Relaxed structures from a DFT study of SiMe3(NHSiMe3) adsorbed on bare RuAl(110)

They can include metastable forms and reference structures, such as a clean host or a free molecule. Learned potentials proposed many of the starting structures, and made any amorphous part.

A slab (Al32C6H19NRu32Si2), relaxed in r2SCAN+rVV10 with the first 32 atoms held:
92
Lattice="11.9071 0 0 -5.9535 8.4196 0 0 0 30" pbc="T T F"
Al 1.488 0 5
Al 4.465 0 5
Al 7.442 0 5
Al 10.419 0 5
Ru 0 2.105 5
Ru 2.977 2.105 5
Ru 5.954 2.105 5
Ru 8.93 2.105 5
Al -1.488 4.21 5
Al 1.488 4.21 5
Al 4.465 4.21 5
Al 7.442 4.21 5
Ru -2.977 6.315 5
Ru 0 6.315 5
Ru 2.977 6.315 5
Ru 5.954 6.315 5
Ru 0 0 7.105
Ru 2.977 0 7.105
Ru 5.954 0 7.105
Ru 8.93 0 7.105
Al -1.488 2.105 7.105
Al 1.488 2.105 7.105
Al 4.465 2.105 7.105
Al 7.442 2.105 7.105
Ru -2.977 4.21 7.105
Ru 0 4.21 7.105
Ru 2.977 4.21 7.105
Ru 5.954 4.21 7.105
Al -4.465 6.315 7.105
Al -1.488 6.315 7.105
Al 1.488 6.315 7.105
Al 4.465 6.315 7.105
Al 7.438 0.003 9.193
Al 10.42 0.002 9.186
Ru 0.002 2.105 9.188
Ru 2.975 2.098 9.192
Ru 5.952 2.107 9.186
Ru 8.932 2.108 9.189
Al -1.495 4.212 9.205
Al 1.493 4.209 9.19
Al 4.459 4.208 9.186
Al 7.45 4.21 9.202
Ru -2.977 6.313 9.193
Ru 0.006 6.316 9.19
Ru 2.978 6.318 9.19
Ru 5.947 6.313 9.186
Al -4.46 8.416 9.2
Al -1.489 8.418 9.215
Ru 2.966 0.005 11.339
Ru 8.937 0 11.276
Ru 11.893 0 11.279
Al -1.486 2.107 11.268
Al 1.485 2.106 11.282
Al 4.467 2.096 11.267
Al 7.442 2.115 11.257
Ru 0.019 4.21 11.28
Ru 2.983 4.206 11.291
Ru 5.933 4.214 11.273
Al -1.485 6.317 11.254
Al 1.5 6.308 11.283
Al 4.46 6.317 11.293
Al 7.433 6.315 11.256
Ru 0.026 8.415 11.318
Ru -2.976 4.207 11.356
H -2.394 4.146 13.239
H -2.792 7.886 13.309
H 6.224 0.141 13.482
H 8.171 5.032 14.117
H 0.176 3.445 14.203
C -2.986 4.245 14.195
H 2.816 0.931 14.316
H -0.168 6.109 14.275
C -2.935 8.278 14.348
H 8.432 3.292 14.401
C 6.001 0.465 14.524
H 5.763 1.53 14.487
H -3.818 7.77 14.741
N -0.892 6.201 14.983
H 6.939 0.334 15.072
C -0.273 3.378 15.204
Si -1.336 7.854 15.239
H -0.672 2.365 15.307
Si -1.597 4.676 15.393
H 0.53 3.509 15.933
C -2.311 4.732 17.117
C -1.55 8.239 17.054
H 4.199 0.886 17.188
H -3.159 5.418 17.181
H 9.232 3.742 17.401
H -2.381 7.689 17.499
H -0.646 7.995 17.616
H -1.566 5.044 17.852

A slab (Al32C6H19NRu32Si2), relaxed in r2SCAN+rVV10 with the first 32 atoms held:
92
Lattice="11.9071 0 0 -5.9535 8.4196 0 0 0 30" pbc="T T F"
Al 1.488 0 5
Al 4.465 0 5
Al 7.442 0 5
Al 10.419 0 5
Ru 0 2.105 5
Ru 2.977 2.105 5
Ru 5.954 2.105 5
Ru 8.93 2.105 5
Al -1.488 4.21 5
Al 1.488 4.21 5
Al 4.465 4.21 5
Al 7.442 4.21 5
Ru -2.977 6.315 5
Ru 0 6.315 5
Ru 2.977 6.315 5
Ru 5.954 6.315 5
Ru 0 0 7.105
Ru 2.977 0 7.105
Ru 5.954 0 7.105
Ru 8.93 0 7.105
Al -1.488 2.105 7.105
Al 1.488 2.105 7.105
Al 4.465 2.105 7.105
Al 7.442 2.105 7.105
Ru -2.977 4.21 7.105
Ru 0 4.21 7.105
Ru 2.977 4.21 7.105
Ru 5.954 4.21 7.105
Al -4.465 6.315 7.105
Al -1.488 6.315 7.105
Al 1.488 6.315 7.105
Al 4.465 6.315 7.105
Al 1.491 0.001 9.179
Al 7.442 0 9.184
Al 10.414 0.002 9.184
Ru -0.001 2.112 9.191
Ru 2.98 2.115 9.186
Ru 5.953 2.111 9.181
Ru 8.93 2.118 9.19
Al 1.469 4.208 9.246
Al 4.461 4.21 9.193
Al 7.447 4.211 9.2
Ru -2.975 6.301 9.191
Ru 0.003 6.303 9.191
Ru 2.976 6.304 9.189
Ru 5.951 6.312 9.177
Al -1.486 8.416 9.186
Al -1.47 4.209 9.258
Al 1.494 2.11 11.245
Ru -0.003 0.009 11.276
Ru 8.925 0.003 11.282
Al -1.492 2.11 11.259
Al 4.473 2.082 11.266
Al 7.432 2.099 11.259
Ru 3.01 4.205 11.326
Ru 5.944 4.21 11.268
Ru 8.899 4.221 11.349
Al -1.468 6.316 11.256
Al 1.487 6.306 11.26
Al 4.472 6.335 11.262
Al 7.418 6.333 11.253
Ru -2.979 8.413 11.271
Ru 0.011 8.416 11.287
Ru 0.008 4.196 11.477
H 8.853 3.466 13.233
H 3.448 3.927 13.244
H -2.962 5.299 13.481
H 0.201 5.233 13.898
H 0.785 1.31 14.019
C -2.98 4.314 13.963
H 2.897 5.479 14.013
N 0.046 4.237 14.069
H 2.526 1.389 14.222
C 3.029 4.407 14.167
H 8.006 4.262 14.549
C 1.575 1.705 14.663
H 10.343 1.584 14.813
Si 1.51 3.566 14.841
H 3.86 4.284 14.871
Si -1.461 4.044 14.998
H 1.482 1.221 15.639
C -1.564 2.297 15.643
H -1.477 6.338 15.902
H 9.391 2.184 16.168
H -0.769 2.011 16.332
C -1.556 5.34 16.345
C 1.565 3.966 16.677
H -2.531 5.286 16.836
H 1.588 5.042 16.861
H 2.493 3.546 17.077
H -0.788 5.252 17.11
H 0.744 3.54 17.255

A slab (Al32C6H19NRu32Si2), relaxed in r2SCAN+rVV10 with the first 32 atoms held:
92
Lattice="11.9071 0 0 -5.9535 8.4196 0 0 0 30" pbc="T T F"
Al 1.488 0 5
Al 4.465 0 5
Al 7.442 0 5
Al 10.419 0 5
Ru 0 2.105 5
Ru 2.977 2.105 5
Ru 5.954 2.105 5
Ru 8.93 2.105 5
Al -1.488 4.21 5
Al 1.488 4.21 5
Al 4.465 4.21 5
Al 7.442 4.21 5
Ru -2.977 6.315 5
Ru 0 6.315 5
Ru 2.977 6.315 5
Ru 5.954 6.315 5
Ru 0 0 7.105
Ru 2.977 0 7.105
Ru 5.954 0 7.105
Ru 8.93 0 7.105
Al -1.488 2.105 7.105
Al 1.488 2.105 7.105
Al 4.465 2.105 7.105
Al 7.442 2.105 7.105
Ru -2.977 4.21 7.105
Ru 0 4.21 7.105
Ru 2.977 4.21 7.105
Ru 5.954 4.21 7.105
Al -4.465 6.315 7.105
Al -1.488 6.315 7.105
Al 1.488 6.315 7.105
Al 4.465 6.315 7.105
Al 4.457 0 9.202
Al 7.448 0.002 9.186
Al 10.415 0.001 9.19
Ru -0.002 2.105 9.188
Ru 2.975 2.102 9.189
Ru 5.955 2.103 9.186
Ru 8.933 2.112 9.192
Al -1.494 4.213 9.201
Al 1.488 4.208 9.186
Al 4.469 4.207 9.192
Al 7.443 4.212 9.215
Ru -2.976 6.316 9.193
Ru 0.007 6.317 9.186
Ru 2.975 6.312 9.19
Ru 5.947 6.313 9.19
Al -4.459 8.418 9.206
Ru 8.924 0.004 11.291
Ru 11.888 -0.001 11.281
Al -1.485 2.104 11.281
Al 1.486 2.103 11.268
Al 4.465 2.095 11.257
Al 7.44 2.113 11.267
Ru -2.966 4.205 11.34
Ru 0.014 4.21 11.278
Ru 2.971 4.21 11.277
Ru 5.928 4.215 11.317
Al -1.48 6.315 11.256
Al 1.494 6.312 11.293
Al 4.453 6.322 11.283
Al 7.438 6.312 11.254
Ru 0.021 8.416 11.273
Ru 2.976 0.003 11.355
H 2.391 0.061 13.24
H -3.158 4.752 13.302
H 5.683 4.051 13.484
H -2.224 7.593 14.122
H -0.188 0.744 14.189
C -2.975 8.379 14.198
H 9.093 3.274 14.295
C -3.015 4.346 14.337
H 6.118 6.505 14.272
H 3.467 0.912 14.408
H 6.155 2.665 14.485
C 5.913 3.728 14.525
H -2.13 4.849 14.734
N 6.843 6.415 14.979
H 4.977 3.855 15.077
C 0.255 0.815 15.192
Si 7.295 4.764 15.234
H 0.647 1.83 15.295
Si -4.368 7.944 15.39
H 11.356 0.68 15.917
C 7.519 4.381 17.049
C -3.664 7.896 17.119
H 7.727 3.317 17.183
H -2.812 7.216 17.189
H 2.644 0.47 17.404
H 8.35 4.936 17.488
H 6.617 4.624 17.615
H -4.411 7.58 17.849

A slab (Al32C6H19NRu32Si2), relaxed in r2SCAN+rVV10 with the first 32 atoms held:
92
Lattice="11.9071 0 0 -5.9535 8.4196 0 0 0 30" pbc="T T F"
Al 1.488 0 5
Al 4.465 0 5
Al 7.442 0 5
Al 10.419 0 5
Ru 0 2.105 5
Ru 2.977 2.105 5
Ru 5.954 2.105 5
Ru 8.93 2.105 5
Al -1.488 4.21 5
Al 1.488 4.21 5
Al 4.465 4.21 5
Al 7.442 4.21 5
Ru -2.977 6.315 5
Ru 0 6.315 5
Ru 2.977 6.315 5
Ru 5.954 6.315 5
Ru 0 0 7.105
Ru 2.977 0 7.105
Ru 5.954 0 7.105
Ru 8.93 0 7.105
Al -1.488 2.105 7.105
Al 1.488 2.105 7.105
Al 4.465 2.105 7.105
Al 7.442 2.105 7.105
Ru -2.977 4.21 7.105
Ru 0 4.21 7.105
Ru 2.977 4.21 7.105
Ru 5.954 4.21 7.105
Al -4.465 6.315 7.105
Al -1.488 6.315 7.105
Al 1.488 6.315 7.105
Al 4.465 6.315 7.105
Al 4.463 0.002 9.185
Al 7.446 0.002 9.193
Ru 0.001 2.098 9.191
Ru 2.975 2.104 9.186
Ru 5.952 2.107 9.189
Ru 8.932 2.107 9.188
Al -1.481 4.208 9.187
Al 1.484 4.209 9.19
Al 4.471 4.211 9.206
Al 7.433 4.21 9.201
Ru -2.97 6.313 9.186
Ru -0.002 6.318 9.189
Ru 2.971 6.315 9.19
Ru 5.954 6.313 9.193
Al -4.47 8.416 9.201
Al 4.466 8.418 9.215
Ru 0.014 0.003 11.34
Ru 5.942 0 11.277
Al 1.492 2.104 11.276
Al 4.459 2.109 11.264
Al 7.44 2.113 11.262
Al 10.42 2.096 11.27
Ru -2.956 4.21 11.27
Ru -0.003 4.207 11.293
Ru 2.955 4.213 11.283
Al -4.457 6.309 11.257
Al -1.484 6.313 11.291
Al 1.476 6.313 11.283
Al 4.462 6.319 11.255
Ru -2.963 8.417 11.283
Ru 2.951 8.417 11.313
Ru 5.95 4.206 11.354
H 5.367 4.14 13.241
H 5.758 7.886 13.302
H 8.657 0.163 13.488
H 6.702 5.021 14.131
H 2.775 3.469 14.175
C 5.947 4.238 14.203
H 0.15 0.938 14.302
H 3.141 6.123 14.261
C 5.905 8.285 14.339
H 6.43 3.283 14.415
C 8.879 0.476 14.533
H 9.116 1.541 14.505
H -5.115 7.781 14.731
N 3.86 6.209 14.974
H 7.942 0.338 15.08
C 3.214 3.392 15.179
Si 4.31 7.86 15.237
H 3.602 2.375 15.28
Si 4.549 4.678 15.387
H 2.405 3.528 15.901
C 5.241 4.72 17.12
C 4.535 8.233 17.053
H 10.693 0.879 17.192
H 6.096 5.396 17.197
H 5.59 3.724 17.407
H 5.369 7.681 17.489
H 3.635 7.985 17.619
H 4.491 5.039 17.846

A slab (Al32C6H19NRu32Si2), relaxed in r2SCAN+rVV10 with the first 32 atoms held:
92
Lattice="11.9071 0 0 -5.9535 8.4196 0 0 0 30" pbc="T T F"
Al 1.488 0 5
Al 4.465 0 5
Al 7.442 0 5
Al 10.419 0 5
Ru 0 2.105 5
Ru 2.977 2.105 5
Ru 5.954 2.105 5
Ru 8.93 2.105 5
Al -1.488 4.21 5
Al 1.488 4.21 5
Al 4.465 4.21 5
Al 7.442 4.21 5
Ru -2.977 6.315 5
Ru 0 6.315 5
Ru 2.977 6.315 5
Ru 5.954 6.315 5
Ru 0 0 7.105
Ru 2.977 0 7.105
Ru 5.954 0 7.105
Ru 8.93 0 7.105
Al -1.488 2.105 7.105
Al 1.488 2.105 7.105
Al 4.465 2.105 7.105
Al 7.442 2.105 7.105
Ru -2.977 4.21 7.105
Ru 0 4.21 7.105
Ru 2.977 4.21 7.105
Ru 5.954 4.21 7.105
Al -4.465 6.315 7.105
Al -1.488 6.315 7.105
Al 1.488 6.315 7.105
Al 4.465 6.315 7.105
Ru 0.004 2.096 9.175
Ru 2.979 2.099 9.194
Ru 5.943 2.087 9.199
Ru 8.934 2.092 9.187
Al -1.488 4.204 9.175
Al 1.486 4.22 9.177
Al 4.473 4.216 9.178
Al 7.44 4.2 9.184
Ru -2.976 6.322 9.197
Ru -0.012 6.329 9.193
Ru 2.981 6.324 9.183
Ru 5.96 6.328 9.18
Al -4.45 8.418 9.214
Al 1.479 8.418 9.246
Al 4.462 8.418 9.214
Al 4.46 0 9.251
Al 1.488 2.172 11.237
Al 1.491 6.329 11.235
Al -1.449 2.074 11.273
Al 4.435 2.087 11.273
Al 7.45 2.101 11.253
Ru -2.951 4.186 11.272
Ru -0.017 4.232 11.262
Ru 2.993 4.231 11.26
Ru 5.941 4.192 11.273
Al 7.453 6.248 11.253
Al -1.521 6.348 11.268
Al 4.499 6.337 11.27
Ru -5.866 8.405 11.329
Ru 2.999 8.415 11.322
Ru 0.003 8.41 11.456
Ru 2.915 0.015 11.61
H 0.185 0.149 13.118
C 1.376 0.207 13.192
H 3.337 8.044 13.318
N 6.023 0.14 13.669
H 1.472 1.148 13.732
Si -1.74 8.365 13.671
H 6.196 1.142 13.76
H 0.888 5.506 13.814
H -4.434 7.823 13.916
H 8.899 1.153 14.188
H -1.482 5.908 14.171
C 8.892 0.064 14.265
H 3.742 2.32 14.396
C -2.001 6.752 14.632
H -3.06 6.487 14.661
C 1.24 5.95 14.75
Si 1.265 7.816 14.751
C 3.767 1.342 14.886
H 2.255 5.576 14.911
H 3.702 8.201 14.998
H 2.795 1.179 15.354
H 0.608 5.569 15.555
H 4.512 1.376 15.685
H -1.651 6.848 15.665
C 6.892 0.011 16.49
H 6.944 1.101 16.547
H -0.038 8.121 16.867
H 1.696 8.031 17.169

A slab (Al32C6H19NRu32Si2), relaxed in r2SCAN+rVV10 with the first 32 atoms held:
92
Lattice="11.9071 0 0 -5.9535 8.4196 0 0 0 30" pbc="T T F"
Al 1.488 0 5
Al 4.465 0 5
Al 7.442 0 5
Al 10.419 0 5
Ru 0 2.105 5
Ru 2.977 2.105 5
Ru 5.954 2.105 5
Ru 8.93 2.105 5
Al -1.488 4.21 5
Al 1.488 4.21 5
Al 4.465 4.21 5
Al 7.442 4.21 5
Ru -2.977 6.315 5
Ru 0 6.315 5
Ru 2.977 6.315 5
Ru 5.954 6.315 5
Ru 0 0 7.105
Ru 2.977 0 7.105
Ru 5.954 0 7.105
Ru 8.93 0 7.105
Al -1.488 2.105 7.105
Al 1.488 2.105 7.105
Al 4.465 2.105 7.105
Al 7.442 2.105 7.105
Ru -2.977 4.21 7.105
Ru 0 4.21 7.105
Ru 2.977 4.21 7.105
Ru 5.954 4.21 7.105
Al -4.465 6.315 7.105
Al -1.488 6.315 7.105
Al 1.488 6.315 7.105
Al 4.465 6.315 7.105
Al 7.439 0.008 9.179
Al 10.423 0.005 9.175
Ru 0.005 2.115 9.174
Ru 2.978 2.112 9.196
Ru 5.941 2.119 9.198
Ru 8.935 2.115 9.186
Al -1.492 4.211 9.214
Al 1.502 4.213 9.214
Al 4.462 4.207 9.248
Al 7.432 4.207 9.246
Ru -2.974 6.303 9.184
Ru 0.004 6.304 9.182
Ru 2.978 6.307 9.195
Ru 5.945 6.298 9.194
Al -4.467 8.41 9.182
Al -1.485 8.413 9.178
Al 1.489 2.044 11.237
Al 7.443 2.115 11.25
Al -4.452 6.311 11.244
Ru 5.937 0.018 11.267
Ru 8.954 0.026 11.26
Al -1.448 2.132 11.268
Al 4.442 2.132 11.277
Ru -2.955 4.206 11.32
Ru 0.086 4.224 11.331
Al -1.461 6.291 11.277
Al 4.432 6.293 11.258
Al 1.495 6.384 11.251
Ru -2.961 8.406 11.272
Ru 5.941 8.4 11.27
Ru 5.957 4.207 11.462
Ru 2.917 4.204 11.6
H 0.192 4.044 13.121
C 1.383 3.999 13.188
H -2.619 3.821 13.322
H 1.488 3.058 13.73
Si 4.235 4.303 13.651
N 6.051 4.419 13.665
H 6.27 5.412 13.74
H 1.528 4.805 13.907
H 6.263 1.411 14.066
H 4.403 6.734 14.235
H 8 1.313 14.305
H 3.796 1.885 14.292
C 8.913 4.227 14.292
H -2.929 5.317 14.268
C 7.083 1.762 14.697
Si 7.208 3.626 14.749
C 3.871 5.876 14.662
H 2.815 6.15 14.69
C 3.861 2.845 14.811
H -2.246 3.869 15.008
H 2.899 3.022 15.297
H 4.604 2.756 15.605
H 6.919 1.366 15.703
H 4.22 5.74 15.691
C 6.891 4.272 16.48
H 6.966 5.363 16.505
H 5.91 3.998 16.871
H 7.644 3.878 17.169

A slab (Al32C6H19NRu32Si2), relaxed in rev-vdW-DF2 with the first 32 atoms held:
92
Lattice="11.9714 0 0 -5.9857 8.465 0 0 0 30.162" pbc="T T F"
Al 1.496 0 5.027
Al 4.489 0 5.027
Al 7.482 0 5.027
Al 10.475 0 5.027
Ru 0 2.116 5.027
Ru 2.993 2.116 5.027
Ru 5.986 2.116 5.027
Ru 8.978 2.116 5.027
Al -1.496 4.233 5.027
Al 1.496 4.233 5.027
Al 4.489 4.233 5.027
Al 7.482 4.233 5.027
Ru -2.993 6.349 5.027
Ru 0 6.349 5.027
Ru 2.993 6.349 5.027
Ru 5.986 6.349 5.027
Ru 0 0 7.143
Ru 2.993 0 7.143
Ru 5.986 0 7.143
Ru 8.978 0 7.143
Al -1.496 2.116 7.143
Al 1.496 2.116 7.143
Al 4.489 2.116 7.143
Al 7.482 2.116 7.143
Ru -2.993 4.233 7.143
Ru 0 4.233 7.143
Ru 2.993 4.233 7.143
Ru 5.986 4.233 7.143
Al -4.489 6.349 7.143
Al -1.496 6.349 7.143
Al 1.496 6.349 7.143
Al 4.489 6.349 7.143
Al 7.479 0.002 9.236
Al 10.476 0.001 9.228
Ru 0.002 2.116 9.238
Ru 2.991 2.113 9.239
Ru 5.985 2.119 9.236
Ru 8.981 2.118 9.237
Al -1.5 4.234 9.247
Al 1.498 4.233 9.233
Al 4.485 4.232 9.228
Al 7.489 4.234 9.241
Ru -2.992 6.348 9.242
Ru 5.981 6.347 9.236
Ru 0.004 6.351 9.241
Ru 2.994 6.351 9.239
Al -4.485 8.462 9.239
Al -1.496 8.464 9.251
Ru 8.988 0.001 11.321
Al 7.483 2.122 11.344
Ru 0.019 4.234 11.334
Ru 3 4.23 11.329
Ru 5.968 4.234 11.318
Al -1.495 6.349 11.348
Al 7.476 6.346 11.348
Ru 5.975 8.464 11.322
Ru 2.983 0.001 11.362
Al -1.494 2.119 11.352
Al 1.496 2.115 11.361
Al 4.489 2.109 11.35
Ru 8.975 4.229 11.373
Al 1.508 6.346 11.366
Al 4.487 6.35 11.375
Ru 0.02 8.461 11.356
H -2.626 4.256 13.381
H -2.846 8.244 13.479
H 6.166 0.282 13.557
H 0.196 3.606 13.954
H -0.178 6.226 14.242
C -2.998 4.261 14.449
H 8.167 5.003 14.534
C 6.031 0.533 14.642
C -2.955 8.385 14.59
H 5.796 1.608 14.69
H 8.569 3.261 14.666
H 2.746 0.968 14.768
H -3.789 7.739 14.907
C -0.108 3.473 15.013
N -0.856 6.277 15.01
H 7.01 0.361 15.118
H -0.441 2.428 15.12
Si -1.455 4.702 15.448
Si -1.304 7.919 15.375
H 0.792 3.619 15.63
C -1.429 8.205 17.227
C -1.901 4.639 17.271
H 4.377 0.807 17.43
H -2.191 3.614 17.548
H -2.752 5.295 17.508
H -2.255 7.639 17.681
H -0.498 7.913 17.735
H -1.053 4.937 17.904

A slab (Al32C6H19NRu32Si2), relaxed in vdW-DF2 with the first 32 atoms held:
92
Lattice="12.2309 0 0 -6.1155 8.6486 0 0 0 30.816" pbc="T T F"
Al 1.528 0 5.136
Al 4.586 0 5.136
Al 7.644 0 5.136
Al 10.702 0 5.136
Ru 0 2.162 5.136
Ru 3.058 2.162 5.136
Ru 6.116 2.162 5.136
Ru 9.173 2.162 5.136
Al -1.529 4.324 5.136
Al 1.529 4.324 5.136
Al 4.586 4.324 5.136
Al 7.644 4.324 5.136
Ru -3.058 6.487 5.136
Ru 0 6.487 5.136
Ru 3.058 6.487 5.136
Ru 6.116 6.487 5.136
Ru 0 0 7.298
Ru 3.058 0 7.298
Ru 6.116 0 7.298
Ru 9.173 0 7.298
Al -1.528 2.162 7.298
Al 1.529 2.162 7.298
Al 4.586 2.162 7.298
Al 7.644 2.162 7.298
Ru -3.058 4.324 7.298
Ru 0 4.324 7.298
Ru 3.058 4.324 7.298
Ru 6.116 4.324 7.298
Al -4.586 6.487 7.298
Al -1.528 6.487 7.298
Al 1.529 6.487 7.298
Al 4.586 6.487 7.298
Al 1.534 -0.001 9.436
Al 4.584 0 9.441
Al 7.645 0.001 9.432
Al 10.7 0 9.429
Ru 0 2.161 9.436
Ru 3.058 2.162 9.436
Ru 6.116 2.163 9.435
Ru 9.173 2.164 9.436
Al -1.529 4.325 9.442
Al 1.527 4.324 9.433
Al 4.587 4.324 9.429
Al 7.648 4.325 9.436
Ru -3.058 6.487 9.438
Ru 0.003 6.487 9.437
Ru 3.058 6.486 9.437
Ru 6.113 6.487 9.434
Ru 3.054 0.003 11.603
Ru 6.126 0.001 11.585
Ru 9.177 0.001 11.58
Ru 12.223 -0.001 11.572
Al -1.529 2.164 11.601
Al 1.529 2.162 11.598
Al 4.586 2.163 11.598
Al 7.646 2.164 11.602
Ru 0.01 4.326 11.589
Ru 3.062 4.325 11.576
Ru 6.109 4.325 11.576
Ru 9.169 4.324 11.6
Al -1.526 6.487 11.592
Al 1.534 6.488 11.609
Al 4.586 6.487 11.616
Al 7.639 6.487 11.595
H -2.976 8.566 14.013
H -2.979 4.469 14.096
H 0.129 3.942 14.238
H 6.212 0.569 14.353
H -0.234 6.57 14.799
C -3.118 8.586 15.109
C -3.052 4.434 15.196
C -0.033 3.768 15.312
H -3.91 7.868 15.343
C 5.972 0.724 15.414
H 2.637 0.937 15.372
H -0.298 2.712 15.428
H 5.651 1.765 15.521
H 8.869 3.419 15.47
H 8.376 5.12 15.486
N -0.917 6.55 15.553
H 0.922 3.936 15.818
H 6.898 0.593 15.981
Si -1.387 4.91 15.976
Si -1.481 8.159 15.977
C -1.772 8.301 17.841
C -1.545 4.713 17.852
H 4.094 0.686 18.102
H -1.738 3.665 18.102
H -2.601 7.673 18.177
H -2.369 5.302 18.262
H -0.628 5.018 18.363
H -0.883 8.015 18.411

A slab (Al32C6H19NRu32Si2), relaxed in rev-vdW-DF2 with the first 32 atoms held:
92
Lattice="11.9714 0 0 -5.9857 8.465 0 0 0 30.162" pbc="T T F"
Al 1.496 0 5.027
Al 4.489 0 5.027
Al 7.482 0 5.027
Al 10.475 0 5.027
Ru 0 2.116 5.027
Ru 2.993 2.116 5.027
Ru 5.986 2.116 5.027
Ru 8.978 2.116 5.027
Al -1.496 4.233 5.027
Al 1.496 4.233 5.027
Al 4.489 4.233 5.027
Al 7.482 4.233 5.027
Ru -2.993 6.349 5.027
Ru 0 6.349 5.027
Ru 2.993 6.349 5.027
Ru 5.986 6.349 5.027
Ru 0 0 7.143
Ru 2.993 0 7.143
Ru 5.986 0 7.143
Ru 8.978 0 7.143
Al -1.496 2.116 7.143
Al 1.496 2.116 7.143
Al 4.489 2.116 7.143
Al 7.482 2.116 7.143
Ru -2.993 4.233 7.143
Ru 0 4.233 7.143
Ru 2.993 4.233 7.143
Ru 5.986 4.233 7.143
Al -4.489 6.349 7.143
Al -1.496 6.349 7.143
Al 1.496 6.349 7.143
Al 4.489 6.349 7.143
Ru 0.004 2.105 9.224
Ru 2.996 2.108 9.241
Ru 5.975 2.098 9.246
Ru 8.981 2.104 9.234
Al -1.496 4.227 9.216
Al 1.494 4.243 9.221
Al 4.497 4.24 9.218
Al 7.479 4.225 9.229
Ru -2.992 6.359 9.246
Ru -0.013 6.366 9.242
Ru 2.997 6.361 9.233
Ru 5.992 6.365 9.228
Al 1.517 0 9.263
Al 4.482 0 9.309
Al 10.475 0 9.256
Al 1.481 8.464 9.286
Al 4.454 2.096 11.347
Al 7.49 2.118 11.333
Al 1.499 2.194 11.314
Ru -2.963 4.207 11.313
Ru 5.967 4.212 11.316
Ru -0.025 4.253 11.303
Ru 3.017 4.257 11.302
Al 7.494 6.276 11.33
Al -1.531 6.383 11.347
Al 1.496 6.354 11.322
Al -1.459 2.083 11.355
Al 4.526 6.375 11.356
Ru -5.895 8.455 11.374
Ru 3.01 8.459 11.352
Ru 0.007 8.457 11.505
Ru 2.922 0.013 11.685
H 0.168 0.084 13.183
C 1.365 0.143 13.27
H 3.323 8.214 13.396
N 6.036 0.164 13.73
H 1.456 1.081 13.833
H 6.204 1.178 13.81
Si -1.774 8.427 13.763
H 0.901 5.576 13.893
H -4.481 7.782 13.98
H -1.51 5.957 14.263
C 8.92 0.128 14.383
H 8.93 1.228 14.363
H 3.821 2.366 14.461
C -2.019 6.81 14.74
C 1.251 6.025 14.838
H -3.087 6.549 14.79
Si 1.254 7.9 14.84
C 3.78 1.386 14.965
H 2.278 5.659 15
H 3.701 8.261 15.104
H 2.775 1.274 15.397
H 0.617 5.634 15.647
H 4.499 1.394 15.799
H -1.648 6.906 15.774
C 6.882 0.051 16.583
H 6.911 1.151 16.638
H -0.081 8.182 16.96
H 1.666 8.132 17.272

A slab (Al32C6H19NRu32Si2), relaxed in vdW-DF2 with the first 32 atoms held:
92
Lattice="12.2309 0 0 -6.1155 8.6486 0 0 0 30.816" pbc="T T F"
Al 1.528 0 5.136
Al 4.586 0 5.136
Al 7.644 0 5.136
Al 10.702 0 5.136
Ru 0 2.162 5.136
Ru 3.058 2.162 5.136
Ru 6.116 2.162 5.136
Ru 9.173 2.162 5.136
Al -1.529 4.324 5.136
Al 1.529 4.324 5.136
Al 4.586 4.324 5.136
Al 7.644 4.324 5.136
Ru -3.058 6.487 5.136
Ru 0 6.487 5.136
Ru 3.058 6.487 5.136
Ru 6.116 6.487 5.136
Ru 0 0 7.298
Ru 3.058 0 7.298
Ru 6.116 0 7.298
Ru 9.173 0 7.298
Al -1.528 2.162 7.298
Al 1.529 2.162 7.298
Al 4.586 2.162 7.298
Al 7.644 2.162 7.298
Ru -3.058 4.324 7.298
Ru 0 4.324 7.298
Ru 3.058 4.324 7.298
Ru 6.116 4.324 7.298
Al -4.586 6.487 7.298
Al -1.528 6.487 7.298
Al 1.529 6.487 7.298
Al 4.586 6.487 7.298
Ru 3.06 2.141 9.443
Ru 6.104 2.139 9.445
Ru 9.174 2.149 9.426
Ru 0.005 2.152 9.419
Al -1.53 4.32 9.414
Al 1.528 4.335 9.423
Al 4.593 4.33 9.418
Al 7.641 4.316 9.429
Ru -3.058 6.51 9.446
Ru -0.015 6.506 9.441
Ru 3.062 6.5 9.426
Ru 6.123 6.501 9.424
Al 1.542 0.001 9.464
Al 4.587 0 9.525
Al 10.713 0.001 9.45
Al 1.506 8.647 9.482
Al 1.536 2.255 11.548
Ru -0.031 4.349 11.549
Al -1.491 2.126 11.588
Al 4.543 2.128 11.582
Al 7.652 2.165 11.57
Ru -3.026 4.298 11.561
Ru 6.093 4.301 11.564
Ru 3.089 4.352 11.553
Al 7.66 6.404 11.562
Al -1.574 6.532 11.583
Al 1.53 6.487 11.56
Al 4.626 6.518 11.594
Ru -6.016 8.642 11.617
Ru 3.076 8.643 11.568
Ru 0.01 8.634 11.769
Ru 2.977 0.015 12.063
H 0.198 0.042 13.545
C 1.334 0.089 13.699
H 3.251 8.549 13.892
N 6.11 0.168 14.137
H 6.287 1.177 14.149
Si -1.845 8.629 14.213
H 1.448 1.012 14.259
H 1.069 5.801 14.335
H -4.625 7.89 14.363
H -1.605 6.152 14.727
C 9.009 0.212 14.889
H 9.009 1.305 14.914
H 3.91 2.397 14.908
C -2.104 7.001 15.2
C 1.247 6.251 15.314
H -3.166 6.755 15.258
Si 1.199 8.14 15.309
C 3.824 1.427 15.407
H 2.239 5.923 15.643
H 3.644 8.509 15.606
H 2.807 1.343 15.794
H 0.513 5.836 16.008
H -1.731 7.093 16.225
H 4.504 1.423 16.264
C 6.906 0.096 17.061
H 6.895 1.189 17.117
H -0.172 8.38 17.424
H 1.561 8.389 17.754
